Relaxed structures: P42/mnm SnO2(110) on R-3 SbI3(10-11)

5 cells of SnO2(110) on 2 of SbI3(10-11), with [1-11] along [1-210]; the film is strained by +1.9% and −1.9% in the plane and −0.3% along its normal. The learned potential PET-MAD placed the film on the substrate, for up to three pairs of terminations. DFT then relaxed up to 6 Å on each side of the interface, with the rest of the substrate held and the rest of the film rigid, and the same atoms of each slab alone.

The interface (36 I, 120 O, 12 Sb and 60 Sn atoms), relaxed in r2SCAN+rVV10:
228
Lattice="7.4315 0 0 0 14.4773 0 0 0 51.2" pbc="T T F"
I 2.483 4.489 6.738
I 6.199 11.727 6.738
I 4.872 1.205 7.808
I 1.156 8.444 7.808
Sb 3.454 6.519 8.329
Sb 7.169 13.757 8.329
I 6.118 5.066 8.901
I 2.403 12.304 8.901
I 1.197 1.866 9.937
I 4.913 9.104 9.937
Sb 3.475 0.235 10.335
Sb 7.19 7.474 10.335
I 2.492 5.694 10.823
I 6.208 12.932 10.823
I 4.919 2.458 11.93
I 1.203 9.697 11.93
I 6.228 6.297 12.938
I 2.512 13.535 12.938
I 1.276 3.093 13.976
I 4.992 10.332 13.976
Sb 3.716 1.423 14.474
Sb 0 8.662 14.474
I 2.479 6.952 15.048
I 6.195 14.19 15.048
I 4.952 3.711 15.966
I 1.237 10.95 15.966
Sb 0 2.001 16.541
Sb 3.716 9.24 16.541
I 2.44 0.331 17.039
I 6.156 7.569 17.039
I 1.203 4.366 18.077
I 4.919 11.604 18.077
I 6.258 0.989 19.086
I 2.537 8.252 19.079
I 5.029 4.88 20.102
I 1.262 12.21 20.065
Sb 0.041 3.353 20.533
Sb 3.654 10.8 20.564
I 2.536 1.64 21.007
I 6.188 8.996 21.444
I 4.981 13.082 21.87
I 1.475 5.627 22.055
Sb 3.449 3.779 23.058
I 6.481 2.277 23.424
Sb 6.784 11.184 23.519
I 2.707 10.024 23.58
I 1.252 13.703 23.584
I 5.3 6.05 23.672
O 2.647 3.72 24.963
O 4.002 0.805 25.093
O 1.05 6.614 25.088
O 6.958 9.66 25.09
O 5.682 12.161 25.061
Sn 4.791 13.839 26.234
O 6.627 0.204 26.337
O 1.42 1.411 26.322
O 7.397 4.24 26.278
Sn 1.77 5.188 26.311
Sn 0.321 8.035 26.276
O 3.014 12.878 26.331
Sn 3.299 2.207 26.355
Sn 6.958 2.235 26.369
O 5.103 3.18 26.383
Sn 5.545 5.186 26.402
O 3.621 6.051 26.439
Sn 2.569 10.906 26.418
O 0.709 11.796 26.45
Sn 1.117 13.833 26.354
O 5.886 7.245 26.475
O 2.155 8.894 26.489
O 4.445 9.999 26.459
Sn 4.004 8.027 26.555
Sn 6.279 10.915 26.595
O 2.524 3.704 27.609
O 4.044 0.771 27.692
O 1.019 6.582 27.698
O 7.069 9.433 27.717
O 5.5 12.438 27.684
O 6.999 2.245 28.413
O 5.553 5.16 28.433
O 1.104 13.851 28.404
O 4.034 8.035 28.524
O 2.582 10.937 28.453
Sn 0.335 0.807 29.722
Sn 4.05 0.805 29.716
O 2.154 1.689 29.719
O 4.444 2.832 29.713
Sn 2.554 3.701 29.695
Sn 6.277 3.692 29.729
O 0.67 4.565 29.736
O 2.968 5.708 29.725
Sn 1.071 6.591 29.718
O 5.143 10.372 29.701
O 7.421 11.512 29.693
Sn 1.819 12.394 29.723
Sn 5.527 12.399 29.736
O 5.947 14.406 29.747
Sn 4.797 6.581 29.77
O 6.612 7.47 29.775
O 1.485 8.611 29.767
Sn 3.303 9.501 29.774
Sn 7.035 9.477 29.751
O 3.643 13.263 29.766
O 7.023 2.252 31.026
O 5.537 5.148 31.026
O 4.051 8.043 31.026
O 2.564 10.938 31.026
O 1.078 13.834 31.026
O 4.052 0.806 31.776
O 2.565 3.701 31.776
O 1.079 6.596 31.776
O 7.024 9.492 31.776
O 5.538 12.387 31.776
O 6.622 0.242 33.077
O 1.482 1.368 33.075
Sn 3.309 2.253 33.076
Sn 7.025 2.253 33.076
O 5.136 3.137 33.077
O 7.427 4.263 33.075
Sn 1.823 5.149 33.076
Sn 5.539 5.149 33.076
O 3.65 6.032 33.077
O 5.941 7.159 33.075
Sn 0.336 8.044 33.076
Sn 4.053 8.044 33.076
O 2.163 8.928 33.077
O 4.455 10.054 33.075
Sn 2.566 10.939 33.076
Sn 6.281 10.94 33.076
O 0.677 11.823 33.077
O 2.968 12.95 33.075
Sn 1.08 13.835 33.076
Sn 4.795 13.835 33.076
O 4.051 0.804 34.375
O 2.564 3.7 34.375
O 1.078 6.595 34.375
O 7.023 9.491 34.375
O 5.537 12.386 34.375
O 7.024 2.253 35.126
O 5.538 5.149 35.126
O 4.052 8.044 35.126
O 2.565 10.94 35.126
O 1.079 13.835 35.126
Sn 0.336 0.806 36.425
Sn 4.053 0.805 36.426
O 2.163 1.689 36.426
O 4.455 2.815 36.424
Sn 2.566 3.701 36.426
Sn 6.281 3.701 36.425
O 0.677 4.585 36.426
O 2.968 5.711 36.424
Sn 1.08 6.596 36.426
Sn 4.795 6.597 36.425
O 6.622 7.48 36.426
O 1.482 8.606 36.424
Sn 3.309 9.492 36.425
Sn 7.025 9.492 36.426
O 5.136 10.376 36.426
O 7.427 11.502 36.424
Sn 1.823 12.388 36.425
Sn 5.539 12.387 36.426
O 3.65 13.271 36.426
O 5.941 14.397 36.424
O 7.023 2.252 37.725
O 5.537 5.148 37.725
O 4.051 8.043 37.725
O 2.564 10.938 37.725
O 1.078 13.834 37.725
O 4.052 0.806 38.476
O 2.565 3.701 38.476
O 1.079 6.596 38.476
O 7.024 9.492 38.476
O 5.538 12.387 38.476
Sn 3.307 2.253 39.719
Sn 1.82 5.149 39.719
Sn 0.334 8.044 39.719
Sn 6.279 10.94 39.719
Sn 4.793 13.835 39.719
O 6.613 0.232 39.767
O 1.488 1.379 39.755
Sn 7.024 2.254 39.814
O 5.127 3.127 39.767
O 0.002 4.274 39.755
Sn 5.538 5.15 39.814
O 3.64 6.023 39.767
O 5.947 7.17 39.755
Sn 4.052 8.045 39.814
O 2.154 8.918 39.767
O 4.46 10.065 39.755
Sn 2.566 10.941 39.814
O 0.668 11.813 39.767
O 2.974 12.96 39.755
Sn 1.079 13.836 39.814
O 4.045 0.801 41.031
O 2.559 3.697 41.031
O 1.072 6.592 41.031
O 7.018 9.488 41.031
O 5.531 12.383 41.031
O 7.035 2.261 41.852
O 5.548 5.156 41.852
O 4.062 8.052 41.852
O 2.576 10.947 41.852
O 1.09 13.842 41.852
Sn 4.052 0.804 43.018
Sn 2.566 3.7 43.018
Sn 1.079 6.595 43.018
Sn 7.025 9.491 43.018
Sn 5.538 12.386 43.018
Sn 0.336 0.805 43.305
O 2.215 1.71 43.305
O 4.407 2.794 43.263
Sn 6.281 3.7 43.305
O 0.728 4.606 43.305
O 2.92 5.69 43.263
Sn 4.795 6.596 43.305
O 6.673 7.501 43.305
O 1.434 8.585 43.263
Sn 3.309 9.491 43.305
O 5.187 10.397 43.305
O 7.379 11.48 43.263
Sn 1.823 12.387 43.305
O 3.701 13.292 43.305
O 5.893 14.376 43.263
O 7.008 2.244 44.454
O 5.522 5.139 44.454
O 4.036 8.035 44.454
O 2.549 10.93 44.454
O 1.063 13.826 44.454

The strained slab of P42/mnm SnO2(110) alone (120 O and 60 Sn atoms), relaxed in r2SCAN+rVV10:
180
Lattice="7.4315 0 0 0 14.4773 0 0 0 33.6" pbc="T T F"
O 4.062 0.809 7.098
O 2.575 3.705 7.098
O 1.089 6.6 7.098
O 7.034 9.496 7.098
O 5.548 12.391 7.097
Sn 3.321 2.258 8.245
Sn 1.835 5.154 8.244
Sn 0.348 8.049 8.245
Sn 6.293 10.945 8.244
Sn 4.807 13.84 8.244
O 6.68 0.268 8.281
O 1.448 1.353 8.287
O 5.194 3.163 8.281
O 7.393 4.248 8.287
O 3.708 6.059 8.281
O 5.907 7.144 8.287
O 2.222 8.954 8.281
O 4.42 10.039 8.286
O 0.736 11.85 8.281
O 2.934 12.934 8.287
Sn 7.037 2.258 8.536
Sn 5.55 5.153 8.536
Sn 4.064 8.049 8.536
Sn 2.578 10.944 8.536
Sn 1.091 13.84 8.536
O 4.067 0.811 9.701
O 2.581 3.707 9.702
O 1.095 6.602 9.702
O 7.04 9.498 9.701
O 5.553 12.394 9.702
O 7.038 2.258 10.515
O 5.551 5.154 10.515
O 4.065 8.049 10.515
O 2.579 10.944 10.515
O 1.092 13.84 10.515
Sn 4.067 0.812 11.733
Sn 2.581 3.707 11.734
Sn 1.094 6.603 11.734
Sn 7.04 9.498 11.734
Sn 5.553 12.393 11.734
Sn 0.351 0.811 11.831
O 2.168 1.684 11.788
O 4.479 2.834 11.79
Sn 6.296 3.707 11.831
O 0.681 4.58 11.788
O 2.993 5.729 11.789
Sn 4.81 6.602 11.831
O 6.626 7.475 11.788
O 1.507 8.625 11.789
Sn 3.324 9.497 11.831
O 5.14 10.371 11.788
O 0.021 11.52 11.789
Sn 1.838 12.393 11.831
O 3.654 13.266 11.788
O 5.965 14.415 11.789
O 7.04 2.259 13.075
O 5.554 5.154 13.075
O 4.068 8.05 13.075
O 2.582 10.945 13.075
O 1.095 13.841 13.075
O 4.069 0.812 13.825
O 2.582 3.708 13.825
O 1.096 6.603 13.825
O 7.041 9.499 13.825
O 5.555 12.394 13.825
O 6.639 0.248 15.125
O 1.499 1.375 15.123
Sn 3.326 2.26 15.125
Sn 7.042 2.26 15.125
O 5.153 3.144 15.125
O 0.013 4.27 15.123
Sn 1.84 5.156 15.125
Sn 5.556 5.155 15.125
O 3.667 6.039 15.125
O 5.958 7.165 15.123
Sn 0.353 8.051 15.125
Sn 4.07 8.051 15.125
O 2.181 8.935 15.125
O 4.472 10.061 15.123
Sn 2.583 10.946 15.125
Sn 6.298 10.947 15.125
O 0.694 11.83 15.125
O 2.986 12.956 15.123
Sn 1.097 13.842 15.125
Sn 4.812 13.842 15.125
O 4.068 0.811 16.424
O 2.582 3.707 16.424
O 1.095 6.602 16.424
O 7.04 9.498 16.424
O 5.554 12.393 16.424
O 7.041 2.26 17.174
O 5.555 5.156 17.174
O 4.069 8.051 17.174
O 2.582 10.947 17.174
O 1.096 13.842 17.174
Sn 0.353 0.813 18.474
Sn 4.07 0.812 18.474
O 2.181 1.696 18.475
O 4.472 2.822 18.473
Sn 2.583 3.708 18.474
Sn 6.298 3.708 18.474
O 0.694 4.592 18.475
O 2.986 5.718 18.473
Sn 1.097 6.603 18.474
Sn 4.812 6.604 18.474
O 6.639 7.487 18.475
O 1.499 8.613 18.473
Sn 3.326 9.499 18.474
Sn 7.042 9.499 18.474
O 5.153 10.383 18.475
O 0.013 11.509 18.473
Sn 1.84 12.395 18.474
Sn 5.556 12.394 18.474
O 3.667 13.278 18.475
O 5.958 14.404 18.473
O 7.04 2.259 19.774
O 5.554 5.154 19.774
O 4.068 8.05 19.774
O 2.582 10.945 19.774
O 1.095 13.841 19.774
O 4.069 0.812 20.524
O 2.582 3.708 20.524
O 1.096 6.603 20.524
O 7.041 9.499 20.524
O 5.555 12.394 20.524
O 6.63 0.239 21.815
O 1.505 1.386 21.803
Sn 3.324 2.26 21.767
O 5.144 3.134 21.815
O 0.019 4.281 21.803
Sn 1.837 5.155 21.767
O 3.657 6.029 21.815
O 5.964 7.176 21.803
Sn 0.351 8.051 21.767
O 2.171 8.925 21.815
O 4.478 10.072 21.803
Sn 6.296 10.946 21.767
O 0.685 11.82 21.815
O 2.991 12.967 21.803
Sn 4.81 13.842 21.767
Sn 7.042 2.261 21.862
Sn 5.555 5.157 21.862
Sn 4.069 8.052 21.862
Sn 2.583 10.947 21.862
Sn 1.096 13.843 21.862
O 4.062 0.808 23.079
O 2.576 3.704 23.079
O 1.089 6.599 23.079
O 7.035 9.495 23.079
O 5.548 12.39 23.079
O 7.052 2.268 23.901
O 5.566 5.163 23.901
O 4.079 8.058 23.901
O 2.593 10.954 23.901
O 1.107 13.849 23.901
Sn 4.069 0.811 25.067
Sn 2.583 3.707 25.067
Sn 1.097 6.602 25.067
Sn 7.042 9.497 25.067
Sn 5.556 12.393 25.067
O 4.424 2.801 25.312
O 2.937 5.697 25.312
O 1.451 8.592 25.312
O 7.396 11.487 25.312
O 5.91 14.383 25.312
Sn 0.353 0.812 25.354
O 2.232 1.717 25.354
Sn 6.298 3.707 25.354
O 0.745 4.613 25.354
Sn 4.812 6.603 25.354
O 6.691 7.508 25.354
Sn 3.326 9.498 25.354
O 5.204 10.404 25.354
Sn 1.84 12.393 25.354
O 3.718 13.299 25.354
O 7.025 2.251 26.502
O 5.539 5.146 26.502
O 4.053 8.042 26.502
O 2.567 10.937 26.502
O 1.08 13.833 26.502

The interface (36 I, 120 O, 12 Sb and 60 Sn atoms), relaxed in r2SCAN+rVV10:
228
Lattice="7.4315 0 0 0 14.4773 0 0 0 53.76" pbc="T T F"
I 1.231 0.634 7.275
I 4.947 7.873 7.275
I 5.016 1.2 9.342
I 1.3 8.438 9.342
Sb 3.906 7 9.666
Sb 0.19 14.238 9.666
I 6.288 5.059 10.368
I 2.572 12.298 10.368
I 1.198 1.8 11.288
I 4.914 9.038 11.288
Sb 0.161 7.197 11.934
Sb 3.877 14.436 11.934
I 2.444 5.616 12.473
I 6.16 12.854 12.473
I 4.919 2.458 13.45
I 1.203 9.697 13.45
I 6.228 6.297 14.457
I 2.512 13.535 14.457
I 1.276 3.093 15.495
I 4.992 10.332 15.495
Sb 3.716 1.423 15.993
Sb 0 8.662 15.993
I 2.479 6.952 16.568
I 6.195 14.19 16.568
I 4.952 3.711 17.486
I 1.237 10.95 17.486
Sb 0 2.001 18.06
Sb 3.716 9.24 18.06
I 2.44 0.331 18.558
I 6.156 7.569 18.558
I 1.203 4.366 19.596
I 4.919 11.604 19.596
I 2.539 8.113 20.539
I 6.185 0.929 20.584
Sb 3.742 10.246 22.093
I 2.508 1.563 22.305
I 6.43 8.798 22.278
I 1.468 12.005 22.279
Sb 0.035 2.885 22.366
I 4.802 4.95 23.302
I 2.471 8.135 24.197
I 6.303 1.208 24.36
I 1.106 4.418 25.043
Sb 3.743 2.981 25.108
Sb 0.459 9.842 25.164
I 4.592 11.237 25.512
I 6.053 7.667 25.629
I 2.469 14.357 25.623
O 4.234 3.692 26.983
O 1.198 9.573 27.047
O 2.812 6.632 27.114
O 5.644 0.849 27.154
O 7.279 12.413 27.159
O 6.852 3.223 28.247
Sn 3.534 5.219 28.324
O 5.426 6.009 28.33
Sn 2.083 8.064 28.328
O 3.886 8.993 28.319
Sn 6.472 13.877 28.28
Sn 5.009 2.256 28.402
O 1.698 4.273 28.372
O 0.244 7.17 28.43
Sn 5.759 8.078 28.433
O 6.173 10.075 28.448
Sn 4.308 11.014 28.373
O 2.412 11.854 28.379
Sn 2.76 13.898 28.365
O 0.853 0.34 28.45
O 3.11 1.497 28.464
Sn 7.29 5.194 28.533
Sn 0.546 11.054 28.451
O 4.638 13.025 28.493
Sn 1.242 2.29 28.565
O 4.299 3.777 29.644
O 5.792 0.886 29.741
O 2.816 6.633 29.721
O 1.323 9.516 29.658
O 7.223 12.476 29.753
O 4.26 10.968 30.438
O 2.745 13.887 30.434
O 1.241 2.317 30.534
O 7.238 5.171 30.511
O 5.724 8.055 30.455
O 3.838 1.738 31.738
Sn 4.255 3.746 31.734
Sn 2.782 6.64 31.748
O 0.882 7.516 31.749
Sn 1.298 9.534 31.73
O 6.837 10.398 31.743
O 1.692 11.548 31.748
Sn 3.515 12.431 31.726
Sn 2.026 0.829 31.774
Sn 5.742 0.85 31.753
O 6.136 2.883 31.776
Sn 0.538 3.744 31.834
O 2.371 4.618 31.751
O 4.673 5.754 31.767
Sn 6.486 6.65 31.786
O 3.18 8.658 31.765
Sn 5.001 9.547 31.753
Sn 7.223 12.438 31.759
O 5.327 13.312 31.787
O 0.2 14.456 31.815
O 1.286 2.298 33.053
O 7.231 5.193 33.053
O 5.745 8.089 33.053
O 4.258 10.984 33.053
O 2.772 13.88 33.053
O 5.746 0.851 33.803
O 4.26 3.747 33.803
O 2.773 6.642 33.803
O 1.287 9.538 33.803
O 7.232 12.433 33.803
O 0.885 0.287 35.104
O 3.176 1.413 35.102
Sn 1.288 2.299 35.103
Sn 5.003 2.299 35.103
O 6.83 3.183 35.104
O 1.69 4.309 35.102
Sn 3.517 5.194 35.103
Sn 7.233 5.194 35.103
O 5.344 6.078 35.104
O 0.204 7.204 35.102
Sn 2.03 8.09 35.103
Sn 5.747 8.089 35.103
O 3.858 8.974 35.104
O 6.149 10.1 35.102
Sn 0.544 10.985 35.103
Sn 4.261 10.985 35.103
O 2.371 11.869 35.104
O 4.662 12.995 35.102
Sn 2.774 13.88 35.103
Sn 6.489 13.881 35.103
O 5.745 0.85 36.402
O 4.258 3.745 36.402
O 2.772 6.641 36.402
O 1.286 9.536 36.402
O 7.231 12.432 36.402
O 1.287 2.299 37.153
O 7.232 5.194 37.153
O 5.746 8.09 37.153
O 4.26 10.985 37.153
O 2.773 13.881 37.153
Sn 2.03 0.851 38.452
Sn 5.747 0.851 38.453
O 3.858 1.735 38.453
O 6.149 2.861 38.451
Sn 0.544 3.747 38.452
Sn 4.261 3.746 38.453
O 2.371 4.63 38.453
O 4.662 5.756 38.451
Sn 2.774 6.642 38.453
Sn 6.489 6.642 38.452
O 0.885 7.526 38.453
O 3.176 8.652 38.451
Sn 1.288 9.537 38.453
Sn 5.003 9.538 38.452
O 6.83 10.421 38.453
O 1.69 11.547 38.451
Sn 3.517 12.433 38.452
Sn 7.233 12.433 38.453
O 5.344 13.317 38.453
O 0.204 14.443 38.451
O 1.286 2.298 39.752
O 7.231 5.193 39.752
O 5.745 8.089 39.752
O 4.258 10.984 39.752
O 2.772 13.88 39.752
O 5.746 0.851 40.502
O 4.26 3.747 40.502
O 2.773 6.642 40.502
O 1.287 9.538 40.502
O 7.232 12.433 40.502
Sn 5.001 2.299 41.746
Sn 3.515 5.194 41.746
Sn 2.028 8.09 41.746
Sn 0.542 10.985 41.746
Sn 6.487 13.881 41.746
O 0.876 0.277 41.794
O 3.182 1.424 41.782
Sn 1.287 2.3 41.841
O 6.821 3.173 41.794
O 1.696 4.32 41.782
Sn 7.232 5.195 41.841
O 5.335 6.068 41.794
O 0.209 7.215 41.782
Sn 5.746 8.091 41.841
O 3.848 8.964 41.794
O 6.154 10.111 41.782
Sn 4.26 10.986 41.841
O 2.362 11.859 41.794
O 4.668 13.006 41.782
Sn 2.773 13.882 41.841
O 5.739 0.847 43.058
O 4.253 3.743 43.058
O 2.767 6.638 43.058
O 1.28 9.533 43.058
O 7.225 12.429 43.058
O 1.298 2.306 43.879
O 7.243 5.202 43.879
O 5.756 8.097 43.879
O 4.27 10.993 43.879
O 2.784 13.888 43.879
Sn 5.746 0.85 45.045
Sn 4.26 3.745 45.045
Sn 2.774 6.641 45.045
Sn 1.287 9.536 45.045
Sn 7.232 12.432 45.045
Sn 2.03 0.85 45.332
O 3.909 1.756 45.332
O 6.101 2.84 45.29
Sn 0.544 3.746 45.332
O 2.422 4.652 45.332
O 4.614 5.735 45.29
Sn 6.489 6.641 45.332
O 0.936 7.547 45.332
O 3.128 8.631 45.29
Sn 5.003 9.537 45.332
O 6.881 10.443 45.332
O 1.642 11.526 45.29
Sn 3.517 12.432 45.332
O 5.395 13.338 45.332
O 0.155 14.422 45.29
O 1.271 2.29 46.481
O 7.216 5.185 46.481
O 5.73 8.081 46.481
O 4.244 10.976 46.481
O 2.757 13.871 46.481
